Relaxed crystal structures

NbV5Si2 (P-4m2), relaxed in r2SCAN:
{"group": "P-4m2", "cell": {"a": 4.787, "c": 4.697}, "sites": [["Nb", "1a", 0, 0, 0], ["V", "1d", 0, 0, 0.5], ["V", "4k", 0.2599, 0.5, 0.2505], ["Si", "2g", 0, 0.5, 0.7442]]}

TiV5Si2 (P-4m2), relaxed in r2SCAN:
{"group": "P-4m2", "cell": {"a": 4.741, "c": 4.704}, "sites": [["Ti", "1a", 0, 0, 0], ["V", "1d", 0, 0, 0.5], ["V", "4k", 0.2529, 0.5, 0.2527], ["Si", "2g", 0, 0.5, 0.747]]}

V11RuSi4 (I-42m), relaxed in r2SCAN:
{"group": "I-42m", "cell": {"a": 6.577, "c": 9.411}, "sites": [["Ru", "2a", 0, 0, 0], ["V", "2b", 0, 0, 0.5], ["V", "4e", 0, 0, 0.2521], ["V", "16j", 0.3767, 0.126, 0.1249], ["Si", "8i", 0.2515, 0.2515, 0.8726]]}

V11ReSi4 (I-42m), relaxed in r2SCAN:
{"group": "I-42m", "cell": {"a": 6.583, "c": 9.47}, "sites": [["Re", "2a", 0, 0, 0], ["V", "2b", 0, 0, 0.5], ["V", "4e", 0, 0, 0.2529], ["V", "16j", 0.3749, 0.1263, 0.1245], ["Si", "8i", 0.251, 0.251, 0.8733]]}

TiV10RuSi4 (I-42m), relaxed in r2SCAN:
{"group": "I-42m", "cell": {"a": 6.599, "c": 9.513}, "sites": [["Ru", "2a", 0, 0, 0], ["Ti", "2b", 0, 0, 0.5], ["V", "4e", 0, 0, 0.248], ["V", "16j", 0.375, 0.1258, 0.1264], ["Si", "8i", 0.2502, 0.2502, 0.8722]]}

V11ReSi4 (P-42m), relaxed in r2SCAN:
{"group": "P-42m", "cell": {"a": 6.585, "c": 4.736}, "sites": [["Re", "1a", 0, 0, 0], ["V", "1c", 0, 0, 0.5], ["V", "1d", 0.5, 0.5, 0], ["V", "1b", 0.5, 0.5, 0.5], ["V", "8o", 0.3746, 0.1256, 0.2486], ["Si", "4n", 0.2516, 0.2516, 0.746]]}

V11ReSi4 (P-4m2), relaxed in r2SCAN:
{"group": "P-4m2", "cell": {"a": 4.655, "c": 9.475}, "sites": [["Re", "1a", 0, 0, 0], ["V", "1d", 0, 0, 0.5], ["V", "2e", 0, 0, 0.2533], ["V", "4k", 0.2498, 0.5, 0.1235], ["V", "4k", 0.2462, 0.5, 0.6259], ["Si", "2g", 0, 0.5, 0.8721], ["Si", "2g", 0, 0.5, 0.3744]]}
